Relaxed structures: amorphous Al57Zr22Hf21 oxynitride with 33% N

A learned potential made each cell by melting and quenching, and DFT then relaxed it at 0 K.

A cell of the glass, with its volume free (Al23Hf8N19O40Zr9), relaxed in r2SCAN+rVV10:
99
Lattice="10.6609 0 0 0 10.6609 0 0 0 10.6609" pbc="T T T"
O 5.746 2.695 0.109
O 10.652 2.934 0.144
O 8.652 9.259 0.153
N 3.273 0.93 0.295
N 2.947 3.871 0.263
O 3.05 8.952 0.489
Al 8.442 5.159 0.579
O 8.477 1.62 0.696
N 6.078 8.397 0.655
O 0.298 0.243 0.834
Al 4.086 2.482 0.822
Al 5.345 6.711 0.872
Al 10.299 7.532 1.023
O 6.946 5.927 1.175
Al 10.119 1.744 1.341
Al 6.855 1.984 1.33
N 6.078 0.341 1.391
Hf 2.161 10.558 1.68
O 0.939 6.626 1.772
Hf 7.389 9.627 1.918
Al 3.207 4.526 1.958
N 3.984 6.256 2.114
N 9.195 5.035 2.426
O 9.17 7.944 2.357
N 4.264 3.12 2.471
O 1.672 4.335 2.812
Hf 2.432 7.646 2.849
O 7.032 2.921 2.876
O 3.543 9.545 2.995
Zr 7.907 6.463 3.103
N 10.268 1.965 3.159
Al 0.306 5.417 3.166
N 1.017 9.343 3.22
O 2.258 1.182 3.281
Al 5.553 3.759 3.46
O 8.486 10.381 3.516
O 6.261 5.466 3.746
O 6.391 8.946 3.7
Hf 8.861 3.35 3.891
Al 4.625 6.133 3.873
Zr 1.367 2.867 4.156
O 1.017 6.731 4.196
Al 4.699 9.06 4.268
Al 9.734 0.661 4.473
Zr 10.418 8.302 4.466
O 4.206 4.573 4.552
N 3.741 7.486 4.602
N 10.524 4.25 4.781
Hf 2.16 10.384 4.776
O 8.641 7.088 4.879
Al 7.443 9.862 5.027
O 8.654 1.763 5.234
O 6.5 0.573 5.724
O 7.951 3.981 5.706
N 0.735 1.045 5.81
N 9.212 9.608 5.818
N 3.925 9.896 5.778
N 1.239 8.911 5.978
O 2.24 3.306 6.117
Al 7.237 2.234 6.209
O 6.659 8.729 6.314
Al 9.547 4.508 6.381
O 5.553 3.046 6.465
Zr 4.016 4.272 6.5
Zr 3.106 8.049 6.629
Zr 8.37 7.711 6.941
Al 0.999 2.46 7.07
O 4.368 6.272 7.111
Hf 0.016 10.093 7.177
N 9.603 6.065 7.307
Zr 5.446 10.275 7.314
O 10.153 3.245 7.569
N 7.442 1.971 8.028
O 1.846 7.472 8.306
O 9.708 8.525 8.312
N 4.186 8.707 8.425
O 4.181 4.064 8.511
Al 5.174 7.135 8.481
N 4.513 0.995 8.573
O 6.973 7.305 8.629
O 1.737 2.302 8.687
Zr 5.691 2.647 8.733
O 1.771 10.202 8.73
Hf 0.074 6.644 8.839
O 9.937 0.488 8.882
O 6.528 9.958 9.143
Al 2.772 0.952 9.158
Zr 9 2.408 9.19
O 1.486 5.1 9.201
Al 2.409 8.696 9.474
Al 3.301 5.085 9.633
Al 7.292 8.559 9.878
Al 1.405 3.49 10.024
O 8.13 4.007 10
O 4.555 6.296 9.952
Al 10.182 9.937 10.157
O 0.537 8.443 10.413
O 9.54 6.386 10.537
Hf 4.971 10.122 10.569

A cell of the glass, with its volume free (Al22Hf9N20O39Zr9), relaxed in r2SCAN+rVV10:
99
Lattice="10.6203 0 0 0 10.6203 0 0 0 10.6203" pbc="T T T"
Hf 6.678 2.449 0.096
O 9.66 1.364 0.172
N 6.364 4.556 0.216
N 9.124 5.142 0.208
O 6.283 0.387 0.422
Zr 7.813 9.121 0.423
N 2.942 0.639 0.589
Hf 4.304 4.628 0.582
O 7.197 7.178 0.957
O 4.816 2.695 1.196
O 1.284 8.843 1.335
O 0.41 6.324 1.445
Al 5.439 7.343 1.358
Zr 4.589 0.604 1.713
N 0.113 3.456 1.683
Al 1.782 10.5 1.819
Al 9.842 5.091 1.905
O 8.757 9.961 1.896
N 7.624 2.6 1.995
O 2.79 4.752 2.049
O 5.109 8.873 2.149
Zr 9.617 1.683 2.22
Zr 6.954 4.635 2.335
N 5.241 5.817 2.471
Al 1.455 3.873 2.902
Hf 1.129 7.448 2.893
N 0.398 0.383 3.019
N 3.073 10.378 3.149
N 8.634 5.456 3.207
Al 3.652 5.695 3.294
Al 4.043 8.909 3.54
Al 7.031 1.931 3.616
O 3.09 7.376 3.577
Al 9.317 9.784 3.626
O 5.52 1.064 3.684
O 2.127 2.697 3.992
O 1.074 5.382 3.952
O 8.404 0.918 4.065
N 10.359 8.068 4.122
O 9.848 2.864 4.329
N 7.665 8.977 4.341
N 6.937 3.57 4.495
Hf 1.784 0.526 4.615
Al 8.767 4.192 4.619
Hf 8.499 7.183 4.616
O 3.819 4.732 4.721
O 4.529 9.389 5.175
Al 4.945 0.543 5.293
O 9.906 10.212 5.338
Al 9.679 1.425 5.44
Al 3.116 3.218 5.41
O 3.445 1.411 5.596
Zr 5.71 4.737 5.61
Al 0.575 5.372 5.712
O 6.771 6.39 5.66
O 1.781 9.378 5.849
N 9.382 5.252 5.966
O 0.754 1.549 6.122
Al 0.036 8.722 6.125
Zr 7.749 9.853 6.128
N 6.151 0.643 6.649
O 1.74 4.097 6.598
N 8.806 7.873 6.612
O 4.439 3.489 6.736
O 1.172 6.735 6.719
Zr 3.499 8.786 6.857
N 8.721 1.249 7.003
Al 8.017 5.973 7.04
O 6.954 4.404 7.25
Al 1.268 2.562 7.414
O 5.748 8.74 7.436
Hf 7.085 2.391 7.499
O 3.799 6.878 7.665
O 10.275 9.432 7.801
Hf 2.104 5.871 8.32
O 2.622 2.009 8.412
Al 4.11 2.973 8.389
Al 8.914 8.263 8.427
N 3.612 10.009 8.423
O 0.062 2.384 8.595
Hf 9.717 0.556 8.735
N 7.526 6.708 8.701
Zr 5.6 10.458 8.744
Zr 5.53 7.28 8.821
N 5.551 2.012 8.948
O 7.993 9.907 8.999
O 8.154 2.73 9.305
O 3.538 4.446 9.266
Al 2.545 0.511 9.448
O 0.606 4.927 9.351
O 1.464 7.301 9.574
O 0.931 10.44 9.628
O 5.86 8.778 10.079
Hf 10.017 3.373 10.212
N 9.618 8.066 10.161
Al 0.719 8.802 10.237
Al 7.586 5.853 10.329
Al 10.519 6.362 10.318
O 4.499 6.645 10.61

A cell of the glass, with its volume free (Al24Hf8N20O40Zr9), relaxed in r2SCAN+rVV10:
101
Lattice="10.6097 0 0 0 10.6097 0 0 0 10.6097" pbc="T T T"
N 4.271 0.718 0.079
N 3.451 5.496 0.132
Al 9.666 7.687 0.142
O 0.641 8.384 0.129
O 8.589 9.061 0.175
Zr 8.454 5.091 0.344
O 9.988 0.874 0.447
O 6.383 2.231 1.017
O 3.085 8.95 0.997
Zr 0.782 10.227 1.036
O 7.075 7.016 1.248
Zr 8.463 2.101 1.261
O 9.733 6.418 1.386
N 2.179 1.18 1.539
O 1.165 4.198 1.548
O 5.312 4.65 1.579
Zr 7.053 9.011 1.585
Al 4.06 0.831 1.934
N 1.959 6.765 2.089
N 7.782 4.27 2.163
Al 0.473 5.779 2.298
Zr 3.474 5.315 2.515
O 8.052 0.005 2.58
Al 6.015 3.22 2.617
Al 3.005 8.13 2.582
N 5.274 10.112 2.574
Hf 1.275 2.527 2.802
O 4.405 2.29 2.889
N 9.842 2.264 2.936
Hf 6.403 6.113 2.892
O 0.102 9.966 2.877
N 4.506 7.144 3.099
Al 6.526 0.48 3.502
O 6.984 8.219 3.544
Al 9.519 0.457 3.562
N 7.051 2.161 3.874
N 2.389 4.015 3.898
Zr 8.822 3.964 3.917
O 2.889 9.271 3.911
N 10.406 5.483 3.973
N 5.271 4.55 4.172
O 7.701 5.927 4.481
Hf 5.003 8.799 4.461
O 1.338 1.377 4.602
Hf 3.993 3.021 4.894
Al 10.474 7.024 4.907
Al 2.253 10.504 5.002
Al 7.721 7.65 5.071
O 6.302 10.439 5.175
N 9.274 0.585 5.406
O 3.754 0.781 5.372
O 10.328 3.39 5.608
Hf 1.374 4.724 5.617
O 1.5 6.878 5.58
O 7.788 3.732 5.671
N 9.339 8.155 5.659
Al 0.057 1.701 5.834
N 6.048 7.439 5.798
Zr 7.357 1.647 5.947
Zr 6.159 5.259 6.019
O 5.43 2.497 6.403
O 3.729 8.618 6.366
Al 9.8 9.729 6.487
N 1.219 9.836 6.48
N 2.947 3.886 6.592
Al 2.017 8.167 6.707
Al 4.669 0.893 6.902
Al 9.03 4.133 6.962
O 10.509 5.171 7.202
O 7.81 5.441 7.306
O 0.456 1.617 7.557
O 8.547 2.518 7.633
Hf 5.128 7.818 7.627
O 5.071 5.898 7.705
Al 1.732 0.41 7.863
O 6.083 0.417 7.902
N 3.358 1.231 8.124
O 9.11 10.148 8.133
Al 3.393 3.091 8.174
O 1.507 7.436 8.228
O 6.973 8.159 8.425
Al 0.13 6.288 8.513
Al 7.564 6.499 8.66
Hf 9.601 1.51 9.082
O 4.909 3.353 9.277
O 3.914 8.354 9.276
Al 7.689 9.676 9.255
N 9.184 6.627 9.384
O 1.394 0.208 9.59
O 2.244 3.03 9.641
Hf 5.827 1.554 9.726
O 6.707 5.418 9.838
O 7.767 0.864 9.861
O 0.982 5.675 9.901
Al 2.658 1.356 10.145
N 9.134 3.279 10.315
Al 5.117 4.814 10.348
Zr 2.377 7.277 10.3
O 6.143 9.535 10.418
Al 4.395 9.527 10.519
Al 1.934 4.44 10.579

A cell of the glass, with its volume free (Al23Hf9N19O40Zr8), relaxed in r2SCAN+rVV10:
99
Lattice="10.5157 0 0 0 10.5157 0 0 0 10.5157" pbc="T T T"
Al 7.069 3.724 0.023
O 5.119 7.301 0.085
O 6.134 9.899 0.228
Al 2.572 10.451 0.274
Al 4.547 2.792 0.437
O 10.076 1.973 0.501
O 8.941 10.025 0.63
O 6.272 2.245 0.702
N 7.671 7.057 0.708
Hf 1.132 5.77 0.795
N 3.622 1.226 1.029
O 1.577 3.522 1.237
Al 6.119 8.251 1.256
Zr 4.385 5.613 1.443
Al 5.145 0.273 1.469
O 9.874 4.912 1.64
O 7.319 4.427 1.664
O 10.397 7.47 1.678
O 1.735 9.693 1.672
O 4.508 9.183 1.955
N 4.344 3.68 2.059
Al 8.369 5.842 2.077
Al 8.423 10.334 2.245
Al 2.829 2.508 2.271
Zr 10.042 3.003 2.429
N 2.527 6.382 2.42
O 7.096 9.178 2.512
N 8.332 1.557 2.838
Hf 6.686 2.832 2.811
O 5.577 7.025 2.781
O 1.11 1.626 2.885
Zr 2.994 8.361 2.908
O 5.59 0.997 2.987
Al 0.822 10.414 3.012
Al 9.904 7.961 3.262
N 9.694 9.761 3.467
O 8.64 3.9 3.854
O 1.071 3.991 3.851
Al 1.843 5.584 3.916
N 8.499 6.853 3.871
O 3.172 2.078 4.009
Hf 6.75 8.018 4.111
O 1.839 9.609 4.214
O 0.613 6.945 4.332
Al 4.715 1.415 4.451
Al 1.556 2.423 4.669
O 5.867 2.749 4.652
O 3.298 7.714 4.818
Zr 8.513 0.85 4.961
O 7.051 9.927 5.117
N 10.34 1.987 5.233
Al 9.661 6.445 5.343
O 2.739 5.32 5.391
Al 9.299 3.566 5.477
O 5.614 8.062 5.802
Hf 1.581 8.316 5.803
O 4.597 0.393 5.851
O 5.849 5.192 5.93
Al 6.245 3.486 6.2
Hf 4.37 6.444 6.232
N 7.944 2.702 6.409
N 10.134 4.999 6.37
O 10.008 7.84 6.414
O 9.429 10.346 6.439
Al 5.859 9.707 6.539
N 2.094 2.415 6.567
Hf 0.435 1.053 7.038
Hf 1.761 4.385 6.975
O 1.698 9.937 6.986
O 2.535 7.467 7.315
N 5.163 2.818 7.51
Al 8.997 8.917 7.523
Zr 3.768 1.392 7.664
O 3.485 5.194 7.789
O 7.264 9.421 7.776
O 5.24 6.968 8.108
Al 8.281 2.627 8.205
O 5.037 10.35 8.195
O 9.968 1.975 8.511
Hf 9.758 5.477 8.472
O 8.438 7.208 8.521
Al 4.502 4.068 8.651
Al 1.381 9.559 8.732
N 0.89 4.301 8.83
N 10.069 9.608 8.91
Al 6.55 10.392 9.11
N 1.862 0.784 9.215
O 7.735 1.209 9.19
N 8.176 4.275 9.159
Zr 3.452 7.103 9.2
Zr 6.685 6.363 9.421
O 3.451 2.892 9.482
N 0.323 6.77 9.7
O 2.632 8.901 9.818
Al 9.399 0.677 9.872
Hf 1.232 2.665 9.916
N 5.542 4.613 10.049
Zr 9.438 8.052 10.423
N 2.982 5.684 10.459

A cell of the glass, with its volume free (Al23Hf8N19O40Zr9), relaxed in r2SCAN+rVV10:
99
Lattice="10.7216 0 0 0 10.7216 0 0 0 10.7216" pbc="T T T"
Zr 4.256 2.645 0.127
O 7.47 0.63 0.2
O 0.68 4.929 0.33
Al 10.469 3.493 0.4
N 8.619 3.516 0.622
O 8.896 6.713 0.606
Al 2.325 4.882 0.743
O 0.517 0.421 0.863
Hf 7.378 5.252 0.856
Al 10.255 9.699 0.884
Al 5.982 0.157 0.994
N 6.143 6.974 1.173
O 4.991 1.486 1.69
O 2.796 6.207 1.726
O 0.337 8.287 1.705
O 2.9 3.459 1.754
O 8.805 9.205 1.81
Hf 2.34 8.078 1.854
O 0.059 2.749 2.043
Al 9.498 7.561 2.023
O 6.321 10.022 2.444
Al 0.763 1.135 2.543
Zr 8.751 3.039 2.745
N 7.684 4.744 2.808
Zr 5.907 8.021 2.847
O 2.13 0.014 3.007
N 3.973 8.495 3.119
O 7.202 1.742 3.176
Al 5.415 1.779 3.408
Hf 8.12 10.491 3.37
N 10.035 0.456 3.465
O 9.636 6.717 3.535
Zr 2.566 3.683 3.748
O 1.845 7.526 3.95
O 4.614 3.163 4.172
O 7.67 8.506 4.169
O 0.807 4.78 4.264
N 5.68 6.415 4.305
Al 0.49 6.49 4.306
Zr 7.699 6.019 4.416
Al 3.631 7.064 4.425
Hf 3.238 9.955 4.402
O 4.917 0.411 4.536
N 1.383 2.219 4.592
O 9.257 3.247 4.826
O 3.29 5.352 4.913
Hf 0.141 0.582 5.33
N 7.89 0.269 5.38
Al 0.227 3.512 5.412
Zr 5.124 4.786 5.641
O 7.183 4.463 5.812
O 3.83 8.199 5.791
Al 6.092 0.225 5.869
N 1.777 10.068 5.923
O 0.27 6.994 5.957
O 8.159 6.914 6.247
Zr 8.096 8.967 6.184
Hf 8.107 2.32 6.37
O 6.09 1.866 6.541
Al 0.804 8.597 6.517
O 10.291 2.02 6.707
N 9.993 9.619 6.747
N 6.174 9.501 7.044
O 0.358 4.448 7.059
O 5.462 6.301 7.118
O 3.353 1.508 7.17
Al 4.779 8.139 7.316
Al 2.553 0.05 7.48
O 4.751 3.955 7.593
Al 0.252 6.216 7.555
Hf 7.859 5.553 7.737
Al 4.803 2.19 7.756
Al 10.278 3.198 8.122
N 8.406 3.532 8.064
O 1.277 7.714 8.053
O 3.661 9.595 8.149
N 8.308 0.749 8.304
Al 9.858 10.438 8.418
N 9.501 6.339 8.55
O 1.114 10.658 8.667
Hf 6.677 10.465 8.919
Zr 4.917 5.419 9.073
N 4.673 7.47 9.185
N 5.592 1.601 9.334
Al 1.152 8.829 9.432
O 6.911 6.008 9.459
O 7.521 8.571 9.458
N 10.718 2.425 9.654
Zr 7.686 2.419 9.83
Al 9.053 7.621 9.76
Al 3.868 8.996 9.789
N 10.109 9.156 9.84
Al 1.177 1.145 10.082
O 3.423 4.5 10.12
O 2.849 1.5 10.222
Al 6.168 7.747 10.256
O 6.009 3.956 10.556
O 5.367 9.639 10.57
N 2.383 8.867 10.711

A cell of the glass, with its volume free (Al22Hf9N20O39Zr9), relaxed in r2SCAN+rVV10:
99
Lattice="10.5341 0 0 0 10.5341 0 0 0 10.5341" pbc="T T T"
N 0.009 0.923 0.188
O 5.617 2.082 0.188
O 1.101 6.096 0.192
Zr 8.396 1.074 0.254
Al 2.833 2.49 0.321
O 8.938 5.879 0.33
N 9.788 8.605 0.687
Al 0.738 9.805 0.655
Al 5.074 0.263 0.764
Al 5.393 3.792 0.808
O 3.57 4.017 0.828
Al 3.557 8 0.774
N 8.542 2.947 1.035
O 1.265 3.085 1.023
Al 10.226 6.833 0.959
O 3.472 1.122 1.184
N 6.884 10.439 1.521
O 6.137 7.111 1.69
Hf 1.767 4.96 1.755
O 2.969 6.745 1.9
N 4.294 9.298 1.89
Al 8.55 9.302 1.926
Hf 0.329 1.65 2.305
O 1.287 10.317 2.276
O 9.094 0.447 2.37
Al 8.612 3.834 2.621
N 5.618 4.244 2.59
O 0.127 6.37 2.59
Al 6.378 5.845 2.943
Al 7.415 0.958 3.026
Hf 3.155 0.161 3.099
O 8.124 5.462 3.087
Zr 5.869 8.817 3.138
N 8.108 8.271 3.307
O 2.236 2.138 3.375
N 10.315 3.515 3.416
O 4.897 1.382 3.493
Hf 4.197 3.302 3.616
Al 9.214 6.796 3.572
O 7.81 2.536 3.709
N 2.529 4.748 3.751
Hf 3.398 6.594 3.862
N 5.411 6.948 4.173
Al 1.384 3.413 4.417
O 6.997 10.445 4.409
O 10.293 1.159 4.488
O 4.489 9.626 4.618
Al 9.273 2.589 4.718
O 2.198 10.453 4.893
N 9.713 7.406 5.245
N 2.371 7.605 5.192
Zr 8.356 9.048 5.355
Zr 5.394 1.07 5.577
N 4.598 3.294 5.581
O 7.22 5.486 5.607
Al 0.845 6.865 5.708
Al 3.128 9.181 5.818
Al 6.014 6.8 5.889
Zr 0.794 0.683 6.186
N 1.438 2.794 6.185
O 9.044 3.363 6.216
O 6.804 2.141 6.541
O 9.407 10.308 6.487
N 0.273 5.45 6.7
N 7.277 7.909 6.666
Zr 6.356 4.045 6.783
Hf 8.776 6.232 6.86
Al 10.509 3.581 7.132
O 5.053 5.958 7.095
O 4.417 8.682 7.149
N 4.142 1.086 7.176
Hf 3.295 2.991 7.291
O 1.927 9.794 7.251
O 6.792 10.527 7.398
Al 8.604 0.672 7.836
O 10.324 1.498 7.928
O 7.753 4.952 8.088
O 2.342 7.338 8.218
O 5.097 3.411 8.329
O 2.79 4.837 8.297
Al 3.833 6.303 8.331
Hf 6.144 8.844 8.299
O 9.755 7.222 8.476
Zr 5.713 1.458 8.617
Zr 0.976 5.818 8.66
Hf 3.148 9.251 8.704
O 7.856 1.954 8.981
N 10.423 3.914 9.001
O 2.325 2.174 9.196
O 8.514 9.983 9.164
Al 0.524 2.191 9.445
N 4.984 10.19 9.518
O 7.237 7.729 9.641
Al 8.911 8.321 9.571
N 4.494 7.334 9.772
Zr 8.469 4.262 9.898
O 6.355 4.94 10.425
Al 6.098 6.689 10.522
O 2.183 8.995 10.51
